Relaxed surfaces of La9Sb5O5 (P4/n)

Miller indices refer to the conventional cell with roughly a = 10.4 Å, c = 9.3 Å. A slab's termination, or an adsorbate's site, needn't be the most stable one. Unless it was free, the lattice is the bulk crystal's, which may come from another functional.

A (001) slab (36 La, 20 O and 20 Sb atoms), relaxed in r2SCAN+rVV10:
76
Lattice="10.4228 0 0 0 10.4228 0 0 0 31.4319" pbc="T T F"
La 8.909 0.492 7.926
La 6.725 4.719 7.926
La 0.492 6.725 7.926
La 4.719 8.909 7.926
La 2.606 2.606 8.092
Sb 7.817 7.817 8.083
Sb 5.755 1.585 8.236
Sb 9.879 3.626 8.236
Sb 3.626 5.755 8.236
Sb 1.585 9.879 8.236
O 9.051 0.297 10.15
O 6.583 4.915 10.15
O 0.297 6.583 10.15
O 4.915 9.051 10.15
O 2.606 2.606 10.336
La 3.422 0.208 11.107
La 0.208 1.789 11.107
La 5.003 3.422 11.107
La 1.789 5.003 11.107
La 8.677 5.461 11.057
La 5.461 6.957 11.057
La 10.173 8.677 11.057
La 6.957 10.173 11.057
O 7.817 7.817 11.708
O 5.456 1.312 11.894
O 10.179 3.9 11.894
O 3.9 5.456 11.894
O 1.312 10.179 11.894
Sb 8.825 0.551 13.802
Sb 6.809 4.661 13.802
Sb 0.551 6.809 13.802
Sb 4.661 8.825 13.802
Sb 2.606 2.606 13.9
La 7.817 7.817 14.166
La 5.692 1.519 14.294
La 9.942 3.693 14.294
La 3.693 5.692 14.294
La 1.519 9.942 14.294
La 8.904 0.48 17.138
La 6.73 4.731 17.138
La 0.48 6.73 17.138
La 4.731 8.904 17.138
La 2.606 2.606 17.266
Sb 7.817 7.817 17.532
Sb 5.762 1.598 17.629
Sb 9.872 3.614 17.629
Sb 3.614 5.762 17.629
Sb 1.598 9.872 17.629
O 9.111 0.244 19.538
O 6.523 4.967 19.538
O 0.244 6.523 19.538
O 4.967 9.111 19.538
O 2.606 2.606 19.724
La 8.634 5.419 20.325
La 5.419 7.001 20.325
La 10.215 8.634 20.325
La 7.001 10.215 20.325
La 3.465 0.25 20.375
La 0.25 1.746 20.375
La 4.962 3.465 20.375
La 1.746 4.962 20.375
O 7.817 7.817 21.096
O 5.508 1.372 21.282
O 10.126 3.839 21.282
O 3.839 5.508 21.282
O 1.372 10.126 21.282
Sb 8.837 0.544 23.196
Sb 6.797 4.668 23.196
Sb 0.544 6.797 23.196
Sb 4.668 8.837 23.196
Sb 2.606 2.606 23.349
La 7.817 7.817 23.34
La 5.704 1.514 23.506
La 9.93 3.697 23.506
La 3.697 5.704 23.506
La 1.514 9.93 23.506

A (130) slab (72 La, 40 O and 40 Sb atoms), relaxed in r2SCAN+rVV10:
152
Lattice="9.3567 0 0 0 32.9596 0 0 0 28.619" pbc="T T F"
La 4.749 5.092 8.171
La 4.783 11.625 8.241
La 4.608 21.572 8.171
La 4.574 28.105 8.241
Sb 1.933 3.349 9.2
Sb 7.564 6.608 9.22
Sb 2.009 9.9 9.182
O 5.801 9.972 9.192
Sb 7.424 19.829 9.2
Sb 1.793 23.088 9.22
Sb 7.348 26.38 9.182
O 3.555 26.452 9.192
O 3.73 13.176 9.33
Sb 7.539 13.154 9.312
Sb 1.817 29.634 9.312
O 5.627 29.656 9.33
Sb 7.488 0.086 9.448
Sb 1.869 16.566 9.448
La 7.896 16.445 9.53
La 1.461 32.925 9.53
O 5.561 3.655 9.586
La 8.065 9.904 9.556
La 1.47 13.223 9.573
O 3.796 20.135 9.586
La 1.292 26.384 9.556
La 7.886 29.702 9.573
La 7.968 3.373 9.66
O 3.932 6.428 9.688
La 1.487 6.611 9.661
O 5.692 16.317 9.742
La 1.389 19.853 9.66
O 5.424 22.907 9.688
La 7.87 23.091 9.661
O 3.665 32.797 9.742
La 4.653 1.633 10.604
La 4.704 18.113 10.604
La 4.768 8.55 10.715
La 4.589 25.03 10.715
La 4.737 14.565 10.927
La 4.619 31.044 10.927
La 4.671 5.026 11.627
La 4.686 21.506 11.627
O 3.799 3.037 12.421
O 5.558 19.517 12.421
O 5.524 6.971 12.458
O 3.832 23.45 12.458
La 1.442 3.272 12.64
La 7.896 6.684 12.617
La 1.527 9.823 12.613
La 7.915 19.752 12.64
La 1.461 23.164 12.617
La 7.83 26.303 12.613
O 5.339 -0.003 12.707
La 7.726 0.002 12.691
O 3.877 9.631 12.712
Sb 7.503 9.947 12.672
Sb 1.882 13.172 12.685
La 7.857 13.222 12.702
La 1.631 16.481 12.691
O 4.018 16.477 12.707
O 5.479 26.111 12.712
Sb 1.854 26.427 12.672
La 1.499 29.702 12.702
Sb 7.474 29.652 12.685
Sb 1.733 0.004 12.751
Sb 7.439 3.338 12.76
Sb 1.866 6.547 12.771
Sb 7.623 16.484 12.751
Sb 1.918 19.818 12.76
Sb 7.49 23.027 12.771
O 5.506 13.401 12.897
O 3.851 29.881 12.897
La 4.649 11.465 13.972
La 4.708 27.945 13.972
La 4.635 1.877 14.252
La 4.722 18.357 14.252
La 4.635 8.01 14.367
La 4.722 24.49 14.367
La 4.708 14.902 14.647
La 4.649 31.382 14.647
O 3.851 12.966 15.722
O 5.506 29.446 15.722
Sb 1.866 3.341 15.848
Sb 7.49 19.821 15.848
O 3.877 0.257 15.907
Sb 7.439 6.55 15.859
Sb 1.733 9.884 15.868
O 5.339 9.891 15.912
La 7.726 9.886 15.928
La 1.499 13.145 15.917
Sb 7.474 13.196 15.934
Sb 1.854 16.421 15.947
O 5.479 16.737 15.907
Sb 1.918 23.029 15.859
La 1.631 26.366 15.928
O 4.018 26.371 15.912
Sb 7.623 26.364 15.868
La 7.857 29.625 15.917
Sb 1.882 29.675 15.934
Sb 7.503 32.9 15.947
La 1.527 0.065 16.006
La 7.896 3.204 16.002
La 1.442 6.616 15.979
La 7.83 16.544 16.006
La 1.461 19.683 16.002
La 7.915 23.096 15.979
O 5.524 2.917 16.161
O 3.799 6.851 16.198
O 3.832 19.397 16.161
O 5.558 23.331 16.198
La 4.671 4.862 16.992
La 4.686 21.342 16.992
La 4.619 11.803 17.692
La 4.737 28.283 17.692
La 4.768 1.338 17.904
La 4.589 17.818 17.904
La 4.653 8.254 18.015
La 4.704 24.734 18.015
O 3.932 3.46 18.931
O 3.665 10.051 18.877
O 5.424 19.94 18.931
O 5.692 26.531 18.877
La 1.487 3.277 18.958
O 5.561 6.233 19.033
La 7.968 6.515 18.959
La 7.886 13.145 19.046
La 7.87 19.757 18.958
O 3.796 22.713 19.033
La 1.389 22.995 18.959
La 1.47 29.625 19.046
La 1.461 9.922 19.089
La 1.292 16.464 19.063
La 7.896 26.402 19.089
La 8.065 32.943 19.063
Sb 7.488 9.802 19.171
Sb 1.869 26.282 19.171
Sb 1.817 13.214 19.307
O 5.627 13.192 19.289
O 3.73 29.672 19.289
Sb 7.539 29.693 19.307
Sb 7.564 3.28 19.399
Sb 1.933 6.539 19.419
O 3.555 16.396 19.427
Sb 7.348 16.468 19.437
Sb 1.793 19.76 19.399
Sb 7.424 23.019 19.419
Sb 2.009 32.948 19.437
O 5.801 32.876 19.427
La 4.749 4.796 20.448
La 4.574 14.743 20.378
La 4.608 21.276 20.448
La 4.783 31.223 20.378

A (131) slab (72 La, 40 O and 40 Sb atoms), relaxed in r2SCAN+rVV10:
152
Lattice="14.0065 0 0 4.7451 23.344 0 0 0 28.0573" pbc="T T F"
O 15.957 20.503 8.186
O 11.148 10.988 8.313
O 6.506 1.395 8.48
O 6.315 15.518 8.509
O 1.454 6.328 8.635
Sb 5.34 5.228 8.797
Sb 10.015 14.511 8.803
Sb 5.449 19.339 8.799
Sb 10.095 0.827 8.891
Sb 14.882 9.953 8.868
La 12.707 12.338 8.889
La 17.267 22.012 8.888
La 7.969 3.17 9.042
La 3.195 7.768 9.047
La 7.873 17.132 8.957
La 6.888 13.458 9.145
La 13.363 6.998 9.222
La 15.905 18.678 9.238
La 11.829 22.668 9.243
La 4.544 1.938 9.318
La 9.395 10.993 9.448
Sb 5.631 10.169 9.709
La 4.336 15.945 9.693
Sb 10.349 19.47 9.704
Sb 1.064 1.001 9.774
La 1.868 4.403 9.815
Sb 15.039 14.859 9.775
Sb 10.19 5.571 9.93
La 2.957 12.156 9.938
La 12.311 16.736 9.943
La 7.738 21.554 9.92
La 12.241 2.945 10.036
La 7.507 7.503 10.068
O 4.78 13.713 10.198
O 13.665 4.837 10.366
O 9.514 23.146 10.403
O 14.035 18.225 10.638
O 9.043 9.167 10.851
O 17.236 17.516 11.029
O 3.512 3.288 11.093
O 7.818 12.559 11.246
O 12.515 22.036 11.317
O 12.85 7.67 11.358
Sb 16.306 20.942 11.832
Sb 11.651 11.559 11.877
Sb 6.937 16.246 11.913
Sb 6.972 2.306 11.952
La 9.495 14.105 12.034
La 4.898 18.902 11.983
La 13.04 19.817 12.04
La 9.517 0.219 12.077
La 4.932 4.878 12.098
Sb 2.336 6.879 12.058
La 14.298 9.466 12.09
La 10.706 8.162 12.194
La 5.63 13.12 12.39
La 3.221 1.502 12.465
La 15.443 17.197 12.47
La 13.129 5.597 12.615
La 10.483 22.231 12.632
La 8.071 10.499 12.736
La 9.269 18.511 12.81
La 4.523 9.205 12.923
La 18.582 23.162 12.95
La 13.874 13.818 12.97
Sb 11.788 16.386 13.023
Sb 7.22 21.143 13.012
Sb 11.837 2.451 13.115
La 9.281 4.57 13.051
Sb 2.479 11.807 13.056
Sb 7.149 7.137 13.181
O 11.02 20.029 13.358
O 5.954 11.017 13.53
O 10.899 6.17 13.835
O 1.526 1.16 13.959
O 15.256 15.453 13.998
O 4.724 0.416 14.098
O 9.746 9.468 14.059
O 14.103 18.751 14.223
O 5.042 13.904 14.527
O 13.982 4.892 14.699
Sb 3.846 17.784 14.876
Sb 13.166 22.469 14.942
Sb 3.776 3.777 15.046
Sb 13.214 8.535 15.034
Sb 8.517 13.114 15.002
La 15.721 20.35 15.006
La 6.42 1.758 15.108
La 11.128 11.102 15.087
La 6.473 15.715 15.135
La 1.727 6.409 15.247
La 16.931 14.421 15.322
La 14.519 2.69 15.425
La 11.873 19.323 15.442
La 3.03 0.074 15.592
La 9.56 7.723 15.588
La 5.365 11.8 15.667
La 14.296 16.759 15.863
La 10.74 1.358 15.981
La 11.962 5.104 16.018
La 15.507 10.816 16.024
La 10.704 15.455 15.967
Sb 8.66 18.041 15.999
La 6.064 20.043 15.96
La 6.098 6.018 16.075
Sb 4.059 8.675 16.144
Sb 18.03 22.615 16.105
Sb 8.697 3.979 16.225
Sb 13.351 13.362 16.18
O 12.487 2.884 16.741
O 12.152 17.251 16.699
O 3.177 12.361 16.811
O 7.766 7.405 17.028
O 7.484 21.632 16.964
O 15.959 15.754 17.206
O 10.968 6.695 17.419
O 1.482 1.775 17.654
O 11.337 20.083 17.691
O 6.215 11.208 17.86
La 17.495 17.418 17.99
La 12.761 21.976 18.022
La 3.258 3.367 18.137
La 12.691 8.185 18.114
La 8.039 12.764 18.12
Sb 14.812 19.349 18.127
La 9.128 20.517 18.242
Sb 5.187 0.575 18.283
Sb 9.963 10.062 18.282
Sb 5.365 14.751 18.349
Sb 14.653 5.451 18.353
La 6.659 8.976 18.365
La 15.607 13.928 18.609
La 6.452 22.982 18.739
La 13.173 2.253 18.814
La 9.097 6.243 18.819
La 11.639 17.922 18.835
La 4.108 11.463 18.913
La 7.801 17.152 19.01
La 17.033 21.751 19.015
La 3.123 7.788 19.1
Sb 10.162 0.749 19.167
La 7.735 2.909 19.169
La 12.295 12.582 19.168
Sb 10.12 14.968 19.19
Sb 5.547 5.582 19.258
Sb 14.987 10.409 19.254
Sb 5.656 19.693 19.26
O 9.542 18.593 19.423
O 4.681 9.403 19.549
O 13.751 0.182 19.577
O 13.854 13.933 19.744
O 9.046 4.418 19.871

A (110) slab (36 La, 20 O and 20 Sb atoms), relaxed in r2SCAN+rVV10:
76
Lattice="9.3567 0 0 0 14.74 0 0 0 28.909" pbc="T T F"
O 3.554 0.949 7.977
Sb 7.399 1.532 7.988
O 5.803 8.319 7.977
Sb 1.958 8.902 7.988
La 1.358 1.414 8.051
La 7.999 8.784 8.051
La 4.507 6.478 8.487
La 4.85 13.848 8.487
Sb 1.816 4.378 9.177
Sb 7.54 11.748 9.177
La 7.846 4.352 9.525
O 5.458 4.607 9.528
La 1.511 11.722 9.525
O 3.899 11.977 9.528
La 4.57 2.384 9.568
La 4.787 9.754 9.568
O 4.05 7.292 10.666
O 5.307 14.662 10.666
La 1.599 7.362 10.82
Sb 7.635 7.351 10.844
Sb 1.722 14.721 10.844
La 7.758 14.732 10.82
O 3.83 2.93 11.839
La 4.702 5.111 11.837
O 5.527 10.3 11.839
La 4.655 12.481 11.837
La 1.466 2.956 12.237
La 7.89 10.326 12.237
Sb 7.429 2.962 12.309
Sb 1.928 10.332 12.309
La 4.635 1.098 13.026
La 4.722 8.468 13.026
Sb 1.9 5.853 13.719
O 5.506 6.256 13.697
Sb 7.457 13.223 13.719
O 3.851 13.626 13.697
La 7.885 5.954 13.757
La 1.471 13.324 13.757
O 5.506 1.114 15.212
La 7.885 1.416 15.152
Sb 1.9 1.517 15.19
O 3.851 8.484 15.212
La 1.471 8.786 15.152
Sb 7.457 8.887 15.19
La 4.635 6.272 15.883
La 4.722 13.642 15.883
Sb 7.429 4.408 16.6
Sb 1.928 11.778 16.6
La 1.466 4.414 16.672
La 7.89 11.784 16.672
La 4.702 2.259 17.072
O 3.83 4.44 17.07
La 4.655 9.629 17.072
O 5.527 11.81 17.07
La 1.599 0.008 18.089
Sb 7.635 0.019 18.065
Sb 1.722 7.389 18.065
La 7.758 7.378 18.089
O 4.05 0.078 18.243
O 5.307 7.448 18.243
La 4.57 4.986 19.341
La 4.787 12.356 19.341
O 5.458 2.763 19.381
La 7.846 3.018 19.384
O 3.899 10.133 19.381
La 1.511 10.388 19.384
Sb 1.816 2.992 19.732
Sb 7.54 10.362 19.732
La 4.507 0.892 20.422
La 4.85 8.262 20.422
Sb 7.399 5.838 20.921
La 1.358 5.956 20.858
O 3.554 6.421 20.931
Sb 1.958 13.208 20.921
La 7.999 13.326 20.858
O 5.803 13.791 20.931

A (310) slab (72 La, 40 O and 40 Sb atoms), relaxed in r2SCAN+rVV10:
152
Lattice="9.3567 0 0 0 32.9596 0 0 0 28.1953" pbc="T T F"
Sb 7.697 2.159 7.905
O 3.714 2.981 7.927
Sb 1.66 18.639 7.905
O 5.643 19.461 7.927
La 1.551 2.417 8.048
La 7.805 18.897 8.048
O 3.501 7.188 8.272
O 5.856 23.668 8.272
La 4.63 5.13 8.377
La 4.727 21.61 8.377
Sb 7.306 7.041 8.574
Sb 2.05 23.521 8.574
La 1.331 7.11 8.744
La 8.026 23.59 8.744
La 4.685 9.19 8.977
La 4.672 25.67 8.977
Sb 7.458 11.611 9.164
La 4.828 13.83 9.155
Sb 1.899 28.091 9.164
La 4.529 30.31 9.155
La 1.465 11.543 9.415
O 3.806 11.606 9.438
La 7.892 28.023 9.415
O 5.551 28.086 9.438
La 4.919 1.733 9.494
La 4.437 18.212 9.494
Sb 7.318 16.271 9.736
Sb 2.038 32.751 9.736
O 3.747 15.901 9.896
La 1.385 16.106 9.89
O 5.609 32.381 9.896
La 7.971 32.586 9.89
O 5.487 3.991 10.233
O 3.87 20.471 10.233
La 7.845 4.321 10.354
La 1.512 20.8 10.354
Sb 1.856 4.444 10.523
Sb 7.5 20.924 10.523
La 7.735 9.011 11.146
La 1.621 25.49 11.146
Sb 1.769 8.926 11.24
O 5.337 9.267 11.156
Sb 7.588 25.406 11.24
O 4.02 25.747 11.156
O 5.353 13.707 11.364
O 4.003 30.187 11.364
La 7.746 13.553 11.74
La 1.611 30.033 11.74
La 4.561 11.51 11.799
La 4.796 27.989 11.799
Sb 1.731 13.49 11.875
Sb 7.626 29.97 11.875
La 4.54 15.782 12.228
La 4.817 32.262 12.228
Sb 7.602 1.653 12.349
Sb 1.755 18.133 12.349
La 1.686 1.676 12.462
La 4.695 4.132 12.457
La 7.671 18.156 12.462
La 4.662 20.612 12.457
O 4.038 1.717 12.564
O 5.318 18.197 12.564
Sb 7.456 6.297 13.044
Sb 1.9 22.777 13.044
La 1.447 6.242 13.239
La 4.59 8.275 13.2
La 7.91 22.722 13.239
La 4.767 24.755 13.2
O 3.813 6.114 13.451
O 5.543 22.594 13.451
O 3.731 10.512 13.768
La 1.38 10.823 13.839
Sb 7.333 10.914 13.815
O 5.625 26.992 13.768
La 7.977 27.303 13.839
Sb 2.024 27.394 13.815
La 1.38 15.545 14.356
Sb 7.333 15.453 14.38
O 3.731 15.855 14.428
Sb 2.024 31.933 14.38
La 7.977 32.024 14.356
O 5.625 32.335 14.428
O 5.543 3.774 14.744
O 3.813 20.254 14.744
La 4.767 1.613 14.996
La 7.91 3.646 14.957
La 4.59 18.092 14.996
La 1.447 20.126 14.957
Sb 1.9 3.591 15.151
Sb 7.456 20.071 15.151
O 5.318 8.171 15.632
O 4.038 24.651 15.632
La 4.662 5.756 15.739
La 7.671 8.212 15.733
La 4.695 22.235 15.739
La 1.686 24.692 15.733
Sb 1.755 8.235 15.846
Sb 7.602 24.715 15.846
La 4.54 10.586 15.968
La 4.817 27.066 15.968
Sb 1.731 12.878 16.321
Sb 7.626 29.357 16.321
La 4.561 14.858 16.397
La 4.796 31.338 16.397
La 7.746 12.815 16.455
La 1.611 29.294 16.455
O 5.353 12.661 16.831
O 4.003 29.14 16.831
O 4.02 0.621 17.04
La 1.621 0.877 17.05
Sb 7.588 0.961 16.955
O 5.337 17.1 17.04
Sb 1.769 17.441 16.955
La 7.735 17.357 17.05
Sb 7.5 5.444 17.673
Sb 1.856 21.923 17.673
La 1.512 5.567 17.841
La 7.845 22.047 17.841
O 3.87 5.897 17.962
O 5.487 22.376 17.962
La 1.385 10.261 18.305
O 3.747 10.467 18.3
La 7.971 26.741 18.305
O 5.609 26.947 18.3
Sb 7.318 10.096 18.459
Sb 2.038 26.576 18.459
La 4.437 8.155 18.701
La 4.919 24.635 18.701
La 1.465 14.825 18.78
O 3.806 14.761 18.757
O 5.551 31.241 18.757
La 7.892 31.304 18.78
La 4.828 12.538 19.04
Sb 7.458 14.757 19.031
La 4.529 29.018 19.04
Sb 1.899 31.236 19.031
La 4.672 0.698 19.218
La 4.685 17.178 19.218
La 8.026 2.778 19.451
La 1.331 19.258 19.451
Sb 2.05 2.847 19.621
Sb 7.306 19.327 19.621
La 4.727 4.758 19.819
La 4.63 21.237 19.819
O 5.856 2.7 19.923
O 3.501 19.179 19.923
La 7.805 7.471 20.148
La 1.551 23.951 20.148
O 5.643 6.907 20.268
Sb 1.66 7.728 20.29
O 3.714 23.387 20.268
Sb 7.697 24.208 20.29

A (301) slab (72 La, 40 O and 40 Sb atoms), relaxed in r2SCAN+rVV10:
152
Lattice="10.4228 0 0 0 29.9427 0 0 0 29.7071" pbc="T T F"
Sb 0.507 4.106 7.839
La 1.066 1.063 8.017
O 3.156 1.5 8.573
La 9.25 17.515 8.555
La 0.117 21.534 8.62
Sb 2.532 23.684 8.677
La 3.463 3.777 9.117
La 0.481 7.062 9.127
O 9.166 19.635 9.164
O 5.517 21.337 9.202
Sb 4.825 13.46 9.286
Sb 1.715 17.565 9.492
La 5.341 10.207 9.742
O 10.297 1.069 9.85
O 7.473 10.93 9.77
La 3.5 20.366 9.801
La 5.549 23.542 9.769
Sb 6.489 3.178 9.878
La 4.546 0.265 10.011
Sb 3.521 7.094 10.038
O 0.15 9.03 10.035
La 2.649 26.746 9.973
La 4.705 16.519 10.224
La 7.787 13.113 10.317
La 7.031 20.054 10.267
O 1.246 20.993 10.484
Sb 8.701 22.987 10.627
La 9.669 3.13 10.71
Sb 5.795 26.845 10.702
O 5.002 18.874 10.825
O 2.703 28.971 10.846
La 6.578 6.284 11.009
Sb 0.521 12.742 11.114
Sb 7.891 16.558 11.213
O 6.438 8.623 11.303
La 8.624 9.595 11.285
O 3.866 10.45 11.512
La 10.226 19.544 11.64
La 0.374 29.571 11.557
La 1.673 9.568 11.668
La 8.908 26.075 11.721
La 1.555 23.004 11.785
Sb 2.488 2.615 11.917
Sb 9.782 6.286 12.032
O 5.336 0.209 12.222
La 3.671 12.734 12.182
La 0.53 15.849 12.189
Sb 4.635 22.151 12.542
O 9.094 28.211 12.619
O 7.796 19.82 12.715
La 5.609 2.456 12.919
Sb 1.593 26.086 12.88
La 2.532 5.762 12.97
O 10.167 9.829 13.126
Sb 6.765 11.956 13.149
La 4.876 8.962 13.15
La 5.388 18.885 13.168
La 3.45 28.924 13.19
Sb 3.659 15.924 13.257
O 0.266 17.991 13.256
La 6.956 28.813 13.347
La 7.768 22.067 13.629
La 4.783 25.342 13.586
Sb 8.789 1.742 13.654
O 2.59 7.987 13.777
O 1.316 29.595 13.846
Sb 5.737 5.679 13.993
La 9.923 11.995 14.079
La 6.773 15.152 14.111
O 5.052 27.603 14.282
Sb 0.512 21.415 14.426
La 8.667 18.38 14.634
O 6.544 17.447 14.727
Sb 7.854 25.276 14.684
La 0.298 8.349 14.806
La 1.486 1.777 14.851
La 8.937 4.882 14.856
La 10.125 28.253 14.902
Sb 2.568 11.325 15.023
O 3.878 19.155 14.98
La 1.755 18.221 15.073
Sb 9.911 15.187 15.281
O 5.37 8.999 15.425
La 3.65 21.45 15.596
La 0.5 24.607 15.628
Sb 4.686 0.98 15.714
O 9.107 7.006 15.861
O 7.832 28.614 15.93
Sb 1.634 4.917 16.053
La 5.64 11.26 16.121
La 2.654 14.534 16.078
La 3.467 7.789 16.36
Sb 6.763 20.677 16.45
La 6.973 7.677 16.517
La 5.035 17.716 16.539
O 10.157 18.611 16.451
Sb 3.658 24.646 16.558
O 0.256 26.773 16.581
La 5.546 27.64 16.557
La 7.891 0.897 16.737
La 4.813 4.203 16.789
Sb 8.83 10.516 16.827
O 2.626 16.782 16.992
O 1.329 8.391 17.088
Sb 5.788 14.451 17.165
O 5.087 6.45 17.485
La 9.893 20.753 17.518
La 6.752 23.868 17.525
Sb 0.641 0.373 17.675
Sb 7.934 4.044 17.79
La 8.868 13.598 17.922
La 1.515 10.527 17.986
La 8.749 27.034 18.039
La 10.049 7.03 18.15
La 0.197 17.058 18.067
O 6.556 26.152 18.195
La 1.799 27.007 18.422
O 3.985 27.979 18.404
Sb 2.532 20.044 18.494
Sb 9.902 23.86 18.593
La 3.844 0.375 18.698
O 7.72 7.63 18.861
O 5.421 17.728 18.882
La 0.754 3.529 18.997
Sb 4.628 9.757 19.005
Sb 1.722 13.615 19.08
O 9.177 15.608 19.223
La 3.392 16.548 19.44
La 2.635 23.489 19.39
La 5.718 20.082 19.483
La 5.876 6.394 19.696
La 7.774 9.856 19.735
O 10.273 27.571 19.672
Sb 6.902 29.508 19.669
Sb 3.934 3.481 19.829
O 0.126 5.59 19.857
La 4.874 13.059 19.938
La 6.923 16.236 19.906
O 2.95 25.671 19.937
La 5.082 26.395 19.965
Sb 8.707 19.037 20.215
Sb 5.598 23.142 20.421
O 4.906 15.264 20.505
O 1.257 16.967 20.543
La 6.96 2.881 20.59
La 9.942 29.539 20.58
Sb 7.891 12.918 21.03
O 7.267 5.159 21.134
La 10.306 15.068 21.087
La 1.173 19.087 21.152
La 9.357 5.596 21.69
Sb 9.916 2.552 21.868

A (130) slab (72 La, 40 O and 40 Sb atoms), relaxed in r2SCAN+rVV10:
152
Lattice="9.3567 0 0 0 32.9596 0 0 0 29.0287" pbc="T T F"
La 5.059 8.822 7.926
La 4.298 25.302 7.926
La 4.574 5.011 8.429
La 4.782 21.491 8.429
O 5.587 7.002 9.16
O 3.77 23.482 9.16
O 3.466 3.364 9.301
O 5.891 19.844 9.301
Sb 7.302 3.435 9.471
Sb 1.866 6.622 9.484
Sb 7.544 9.962 9.499
Sb 2.055 19.914 9.471
Sb 7.491 23.101 9.484
Sb 1.813 26.442 9.499
Sb 1.624 0.099 9.649
O 3.881 9.605 9.583
Sb 1.835 13.102 9.565
Sb 7.733 16.579 9.649
O 5.475 26.085 9.583
Sb 7.522 29.582 9.565
La 1.252 3.343 9.749
La 7.839 13.339 9.675
La 1.683 16.475 9.67
La 8.105 19.823 9.749
La 1.518 29.819 9.675
La 7.673 32.955 9.67
La 7.934 6.654 9.764
La 1.462 9.879 9.77
La 1.423 23.134 9.764
La 7.895 26.358 9.77
O 5.521 0.127 10.03
O 5.661 13.246 9.975
O 3.836 16.607 10.03
O 3.696 29.726 9.975
La 4.529 1.996 10.904
La 4.695 11.464 10.924
La 4.828 18.476 10.904
La 4.661 27.944 10.924
La 4.635 7.903 11.326
La 4.724 14.927 11.345
La 4.722 24.383 11.326
La 4.632 31.407 11.345
O 3.8 0.273 12.635
O 3.864 13.001 12.603
O 5.557 16.753 12.635
O 5.493 29.48 12.603
La 1.528 13.186 12.814
La 7.828 29.666 12.814
La 1.464 0.033 12.851
Sb 1.799 3.337 12.9
La 7.776 3.258 12.854
La 1.454 6.628 12.93
Sb 7.451 6.574 12.86
O 5.384 9.8 12.854
Sb 1.844 9.884 12.889
La 7.777 9.854 12.882
Sb 7.512 13.166 12.911
Sb 1.858 16.445 12.944
La 7.892 16.513 12.851
La 1.581 19.737 12.854
Sb 7.557 19.817 12.9
Sb 1.905 23.054 12.86
La 7.903 23.108 12.93
La 1.58 26.334 12.882
O 3.972 26.28 12.854
Sb 7.513 26.364 12.889
Sb 1.845 29.646 12.911
Sb 7.499 32.924 12.944
O 5.446 2.978 12.979
O 3.911 19.457 12.979
O 3.849 6.794 13.15
O 5.508 23.274 13.15
La 4.651 4.821 14.156
La 4.705 21.301 14.156
La 4.686 1.245 14.51
La 4.67 11.939 14.519
La 4.67 17.725 14.51
La 4.686 28.418 14.519
La 4.705 8.362 14.873
La 4.651 24.842 14.873
O 5.508 6.39 15.879
O 3.849 22.87 15.879
O 3.911 10.206 16.05
O 5.446 26.686 16.05
Sb 1.845 0.018 16.118
La 1.58 3.33 16.147
Sb 7.513 3.3 16.14
La 7.903 6.556 16.099
Sb 7.557 9.847 16.129
Sb 1.858 13.219 16.085
Sb 7.512 16.497 16.118
Sb 1.844 19.78 16.14
La 7.777 19.809 16.147
La 1.454 23.036 16.099
Sb 1.799 26.326 16.129
Sb 7.499 29.699 16.085
La 7.828 -0.002 16.215
O 3.972 3.384 16.175
Sb 1.905 6.61 16.169
La 1.581 9.926 16.174
La 7.892 13.151 16.177
La 1.528 16.478 16.215
O 5.384 19.864 16.175
Sb 7.451 23.09 16.169
La 7.776 26.406 16.174
La 1.464 29.631 16.177
O 5.493 0.183 16.426
O 5.557 12.911 16.394
O 3.864 16.663 16.426
O 3.8 29.391 16.394
La 4.722 5.281 17.702
La 4.724 14.737 17.684
La 4.635 21.761 17.702
La 4.632 31.216 17.684
La 4.661 1.72 18.105
La 4.828 11.187 18.125
La 4.695 18.2 18.105
La 4.529 27.667 18.125
O 3.836 13.057 18.998
O 5.521 29.537 18.998
O 5.661 16.418 19.053
O 3.696 32.897 19.053
La 7.895 3.305 19.259
La 1.423 6.53 19.265
La 8.105 9.841 19.279
La 1.462 19.785 19.259
La 7.934 23.01 19.265
La 1.252 26.321 19.279
O 5.475 3.579 19.446
Sb 7.733 13.085 19.38
La 1.683 13.189 19.359
La 7.839 16.325 19.354
O 3.881 20.059 19.446
Sb 1.624 29.565 19.38
La 7.673 29.669 19.359
La 1.518 32.805 19.354
Sb 7.522 0.082 19.464
Sb 1.813 3.222 19.529
Sb 7.491 6.562 19.544
Sb 1.835 16.562 19.464
Sb 7.544 19.702 19.529
Sb 1.866 23.042 19.544
Sb 2.055 9.749 19.558
Sb 7.302 26.229 19.558
O 5.891 9.82 19.728
O 3.466 26.299 19.728
O 3.77 6.182 19.869
O 5.587 22.662 19.869
La 4.782 8.173 20.6
La 4.574 24.653 20.6
La 4.298 4.362 21.102
La 5.059 20.842 21.102
